Relaxed structures: Fm-3m Cs2GeF6(111) on P21/m V2O5(001)

2 cells of Cs2GeF6(111) on 3 of V2O5(001), with [10-1] along [100]; the film is strained by +0.0% and −1.6% in the plane and +0.8% along its normal. The learned potential PET-MAD placed the film on the substrate, for up to three pairs of terminations. DFT then relaxed up to 6 Å on each side of the interface, with the rest of the substrate held and the rest of the film rigid, and the same atoms of each slab alone.

The interface (16 Cs, 48 F, 8 Ge, 90 O and 36 V atoms), relaxed in r2SCAN+rVV10:
198
Lattice="0 6.2482 0 -10.6471 0 0 0 0 56" pbc="T T F"
O -7.982 1.88 7.23
O -4.433 1.88 7.23
O -0.884 1.88 7.23
O -7.987 5.883 8.611
O -4.438 5.883 8.611
O -0.889 5.883 8.611
V -7.984 1.484 8.734
V -4.435 1.484 8.734
V -0.886 1.484 8.734
O -9.762 1.509 9.346
O -6.213 1.509 9.346
O -2.664 1.509 9.346
O -7.988 3.382 9.476
O -4.439 3.382 9.476
O -0.889 3.382 9.476
V -7.988 4.907 10.031
V -4.439 4.907 10.031
V -0.89 4.907 10.031
O -9.762 5.21 10.493
O -6.213 5.21 10.493
O -2.664 5.21 10.493
O -7.989 0.82 10.974
O -4.439 0.82 10.974
O -0.89 0.82 10.974
V -9.764 1.134 11.42
V -6.215 1.134 11.42
V -2.665 1.134 11.42
O -9.762 2.663 11.949
O -6.213 2.663 11.949
O -2.664 2.663 11.949
O -7.988 4.529 12.12
O -4.439 4.529 12.12
O -0.89 4.529 12.12
V -9.763 4.567 12.725
V -6.214 4.567 12.725
V -2.665 4.567 12.725
O -9.76 0.152 12.851
O -6.211 0.152 12.851
O -2.662 0.152 12.851
O -7.985 1.953 14.222
O -4.436 1.953 14.222
O -0.887 1.953 14.222
O -9.76 4.147 14.232
O -6.211 4.147 14.232
O -2.662 4.147 14.232
O -7.985 5.948 15.603
O -4.436 5.948 15.603
O -0.887 5.948 15.603
V -7.985 1.554 15.747
V -4.436 1.554 15.747
V -0.887 1.554 15.747
O -9.76 1.559 16.347
O -6.211 1.559 16.347
O -2.662 1.559 16.347
O -7.985 3.425 16.501
O -4.436 3.425 16.501
O -0.887 3.425 16.501
V -7.985 4.974 17.032
V -4.436 4.974 17.032
V -0.887 4.974 17.032
O -9.76 5.287 17.503
O -6.211 5.287 17.503
O -2.662 5.287 17.503
O -7.985 0.85 17.947
O -4.436 0.85 17.947
O -0.887 0.85 17.947
V -9.76 1.163 18.418
V -6.211 1.163 18.418
V -2.662 1.163 18.418
O -9.76 2.712 18.949
O -6.211 2.712 18.949
O -2.662 2.712 18.949
O -7.985 4.577 19.103
O -4.436 4.577 19.103
O -0.887 4.577 19.103
V -9.76 4.583 19.703
V -6.211 4.583 19.703
V -2.662 4.583 19.703
O -9.76 0.189 19.847
O -6.211 0.189 19.847
O -2.662 0.189 19.847
O -7.985 1.99 21.218
O -4.436 1.99 21.218
O -0.887 1.99 21.218
O -9.76 4.184 21.228
O -6.211 4.184 21.228
O -2.662 4.184 21.228
O -7.985 6.007 22.602
O -4.439 6.008 22.601
O -0.888 6.008 22.6
V -7.985 1.606 22.732
V -4.437 1.606 22.732
V -0.887 1.606 22.732
O -9.759 1.627 23.333
O -6.212 1.628 23.335
O -2.663 1.627 23.334
O -7.985 3.497 23.492
O -4.439 3.497 23.491
O -0.888 3.497 23.489
V -7.986 5.032 24.027
V -4.438 5.032 24.026
V -0.888 5.031 24.025
O -9.76 5.348 24.493
O -6.212 5.349 24.496
O -2.664 5.347 24.491
O -4.438 0.93 24.95
O -0.888 0.929 24.947
O -7.985 0.928 24.95
V -9.761 1.236 25.415
V -6.211 1.234 25.418
V -2.662 1.239 25.414
O -9.761 2.77 25.954
O -6.211 2.767 25.965
O -2.661 2.772 25.955
O -7.987 4.645 26.11
O -4.438 4.646 26.104
O -0.89 4.649 26.095
V -9.767 4.668 26.706
V -6.214 4.662 26.71
V -2.666 4.673 26.706
O -9.76 0.27 26.846
O -2.663 0.273 26.844
O -6.212 0.271 26.852
O -9.801 4.233 28.201
O -2.654 4.242 28.202
O -6.206 4.263 28.214
Cs -6.26 0.305 30.73
Cs -0.937 3.398 30.809
F -1.228 0.277 30.946
F -3.451 1.575 30.945
F -8.757 2.139 30.955
F -6.52 3.411 30.982
F -8.744 4.716 30.972
F -3.464 5.248 30.952
Ge -2.713 0.285 31.962
Ge -8.012 3.418 31.982
F -4.184 0.293 33.024
F -1.973 1.556 33.026
F -7.291 2.132 33.041
F -9.487 3.417 33.039
F -1.979 5.26 33.028
F -7.279 4.689 33.05
Cs -9.783 0.29 33.311
Cs -4.461 3.414 33.316
Cs -2.715 0.282 35.85
Cs -8.039 3.406 35.85
F -8.331 0.268 36.093
F -10.545 1.565 36.098
F -5.198 2.141 36.091
F -3.007 3.392 36.093
F -5.221 4.689 36.098
F -10.522 5.265 36.091
Ge -9.8 0.286 37.147
Ge -4.476 3.411 37.147
F -0.62 0.305 38.201
F -9.078 1.555 38.204
F -3.732 2.133 38.198
F -5.943 3.429 38.201
F -3.755 4.679 38.204
F -9.055 5.257 38.198
Cs -6.24 0.29 38.448
Cs -0.916 3.414 38.448
Cs -9.813 0.282 40.992
Cs -4.49 3.406 40.992
F -4.782 0.268 41.235
F -6.996 1.565 41.24
F -1.649 2.141 41.232
F -10.105 3.392 41.235
F -1.672 4.689 41.24
F -6.973 5.265 41.232
Ge -6.251 0.286 42.288
Ge -0.927 3.411 42.288
F -7.718 0.305 43.343
F -5.529 1.555 43.346
F -0.182 2.133 43.34
F -2.394 3.429 43.343
F -0.206 4.679 43.346
F -5.506 5.257 43.34
Cs -2.691 0.29 43.59
Cs -8.015 3.414 43.59
Cs -6.263 0.282 46.132
Cs -0.939 3.406 46.132
F -1.23 0.28 46.437
F -3.437 1.56 46.438
F -8.765 2.131 46.439
F -6.554 3.404 46.437
F -8.76 4.684 46.438
F -3.441 5.255 46.439
Ge -2.702 0.282 47.495
Ge -8.025 3.406 47.495
F -4.186 0.286 48.511
F -1.955 1.57 48.511
F -7.282 2.119 48.514
F -9.51 3.41 48.511
F -7.279 4.694 48.511
F -1.959 5.243 48.514
Cs -9.783 0.282 48.75
Cs -4.459 3.406 48.75

The strained slab of Fm-3m Cs2GeF6(111) alone (16 Cs, 48 F and 8 Ge atoms), relaxed in r2SCAN+rVV10:
72
Lattice="0 6.2482 0 -10.6471 0 0 0 0 32" pbc="T T F"
Cs -6.267 0.299 6.968
Cs -0.944 3.423 6.968
F -1.218 0.297 7.206
F -3.449 1.584 7.202
F -8.772 2.134 7.205
F -6.542 3.421 7.206
F -8.773 4.709 7.202
F -3.449 5.258 7.205
Ge -2.705 0.299 8.222
Ge -8.028 3.423 8.222
F -4.176 0.3 9.281
F -1.969 1.575 9.278
F -7.293 2.145 9.28
F -9.5 3.424 9.281
F -7.293 4.699 9.278
F -1.97 5.269 9.28
Cs -9.787 0.3 9.59
Cs -4.464 3.424 9.59
Cs -2.71 0.292 12.133
Cs -8.034 3.416 12.133
F -8.326 0.279 12.376
F -10.54 1.576 12.381
F -5.193 2.152 12.373
F -3.002 3.403 12.376
F -5.216 4.7 12.381
F -10.517 5.276 12.373
Ge -9.795 0.297 13.43
Ge -4.471 3.421 13.43
F -0.615 0.316 14.484
F -9.073 1.566 14.486
F -3.727 2.143 14.481
F -5.938 3.44 14.484
F -3.75 4.69 14.486
F -9.05 5.267 14.481
Cs -6.235 0.3 14.731
Cs -0.911 3.424 14.731
Cs -9.808 0.292 17.275
Cs -4.484 3.416 17.275
F -4.777 0.279 17.518
F -6.991 1.576 17.522
F -1.644 2.152 17.515
F -10.1 3.403 17.518
F -1.667 4.7 17.522
F -6.968 5.276 17.515
Ge -6.246 0.297 18.571
Ge -0.922 3.421 18.571
F -7.713 0.316 19.626
F -5.524 1.566 19.628
F -0.177 2.143 19.623
F -2.389 3.44 19.626
F -0.201 4.69 19.628
F -5.501 5.267 19.623
Cs -2.686 0.3 19.872
Cs -8.009 3.424 19.872
Cs -6.258 0.293 22.415
Cs -0.934 3.417 22.415
F -1.225 0.291 22.72
F -3.432 1.571 22.721
F -8.76 2.142 22.722
F -6.549 3.415 22.72
F -8.755 4.695 22.721
F -3.436 5.266 22.722
Ge -2.697 0.292 23.778
Ge -8.02 3.416 23.778
F -4.181 0.297 24.794
F -1.95 1.581 24.794
F -7.277 2.13 24.797
F -9.505 3.421 24.794
F -7.273 4.705 24.794
F -1.954 5.254 24.797
Cs -9.777 0.293 25.032
Cs -4.454 3.417 25.032
